Relaxed structures: Fm-3m Co2FeSi(110) on Fm-3m HgF2(110)

1 cell of Co2FeSi(110) on 1 of HgF2(110), with [1-10] along [1-10]; the film is strained by −0.9% and −0.9% in the plane and +0.9% along its normal. The learned potential PET-MAD placed the film on the substrate, for up to three pairs of terminations. DFT then relaxed up to 6 Å on each side of the interface, with the rest of the substrate held and the rest of the film rigid, and the same atoms of each slab alone.

The interface (12 Co, 24 F, 6 Fe, 12 Hg and 6 Si atoms), relaxed in r2SCAN+rVV10:
60
Lattice="3.9174 0 0 0 5.54 0 0 0 48" pbc="T T F"
F 0.389 1.44 6.95
F 3.524 4.096 6.958
Hg 1.958 2.766 7.069
Hg 3.913 5.534 9.004
F 2.148 1.333 9.077
F 1.766 4.19 9.083
F 0.07 1.396 11.034
Hg 1.96 2.77 11.038
F 3.846 4.145 11.036
Hg 0 0 12.988
F 1.959 1.385 12.988
F 1.959 4.155 12.988
F 0 1.385 14.946
Hg 1.959 2.77 14.946
F 0 4.155 14.946
Hg 0 0 16.905
F 1.959 1.385 16.905
F 1.959 4.155 16.905
F 0 1.385 18.864
Hg 1.959 2.77 18.864
F 0 4.155 18.864
Hg 0 0 20.822
F 1.959 1.385 20.822
F 1.959 4.155 20.822
F 0 1.385 22.781
Hg 1.959 2.77 22.781
F 0 4.155 22.781
F 1.954 4.154 24.747
Hg 3.911 5.539 24.7
F 1.953 1.362 24.79
Hg 1.959 2.748 26.637
F 0 4.159 26.692
F 0 1.381 26.834
Hg 3.914 5.377 28.635
F 1.957 3.888 28.747
F 1.953 1.553 29.047
Si 1.951 1.462 30.749
Fe 1.951 4.296 30.713
Co 3.91 2.867 31.045
Co 3.91 0.168 31.105
Co 1.95 0.124 32.901
Fe 3.909 1.539 32.924
Co 1.95 2.921 32.863
Si 3.909 4.287 32.882
Si 1.951 1.529 34.843
Fe 1.951 4.29 34.843
Co 3.909 0.136 34.885
Co 3.91 2.916 34.889
Co 1.949 0.138 36.841
Fe 3.908 1.523 36.841
Co 1.949 2.908 36.841
Si 3.908 4.293 36.841
Co 3.908 0.138 38.835
Si 1.949 1.523 38.835
Co 3.908 2.908 38.835
Fe 1.949 4.293 38.835
Co 1.949 0.138 40.829
Fe 3.908 1.523 40.829
Co 1.949 2.908 40.829
Si 3.908 4.293 40.829

The slab of Fm-3m HgF2(110) alone (24 F and 12 Hg atoms), relaxed in r2SCAN+rVV10:
36
Lattice="3.9174 0 0 0 5.54 0 0 0 35.84" pbc="T T F"
F 0.389 1.44 6.985
F 3.524 4.096 6.993
Hg 1.958 2.766 7.104
Hg 3.913 5.534 9.039
F 2.148 1.333 9.112
F 1.766 4.19 9.118
F 0.07 1.396 11.069
Hg 1.96 2.77 11.073
F 3.846 4.145 11.071
Hg 0 0 13.023
F 1.959 1.385 13.023
F 1.959 4.155 13.023
F 0 1.385 14.981
Hg 1.959 2.77 14.981
F 0 4.155 14.981
Hg 0 0 16.94
F 1.959 1.385 16.94
F 1.959 4.155 16.94
F 0 1.385 18.899
Hg 1.959 2.77 18.899
F 0 4.155 18.899
Hg 0 0 20.857
F 1.959 1.385 20.857
F 1.959 4.155 20.857
F 0 1.385 22.816
Hg 1.959 2.77 22.816
F 0 4.155 22.816
Hg 0.001 0.003 24.755
F 2.042 1.38 24.773
F 1.877 4.163 24.774
F 0.193 1.43 26.719
F 3.729 4.128 26.72
Hg 1.962 2.778 26.776
Hg 0.003 0.01 28.698
F 2.359 1.335 28.812
F 1.566 4.226 28.813

The strained slab of Fm-3m Co2FeSi(110) alone (12 Co, 6 Fe and 6 Si atoms), relaxed in r2SCAN+rVV10:
24
Lattice="3.9174 0 0 0 5.54 0 0 0 23.04" pbc="T T F"
Si 1.965 1.541 6.535
Fe 1.965 4.311 6.54
Co 0.006 0.202 6.657
Co 0.006 2.881 6.657
Si 0.006 4.311 8.508
Co 1.965 0.147 8.576
Fe 0.006 1.541 8.566
Co 1.965 2.936 8.576
Si 1.965 1.541 10.534
Fe 1.965 4.311 10.532
Co 0.006 0.151 10.552
Co 0.006 2.932 10.552
Co 1.965 0.157 12.517
Fe 0.006 1.542 12.517
Co 1.965 2.926 12.517
Si 0.006 4.311 12.517
Co 0.006 0.157 14.511
Si 1.965 1.542 14.511
Co 0.006 2.926 14.511
Fe 1.965 4.311 14.511
Co 1.965 0.157 16.504
Fe 0.006 1.542 16.504
Co 1.965 2.926 16.504
Si 0.006 4.311 16.504
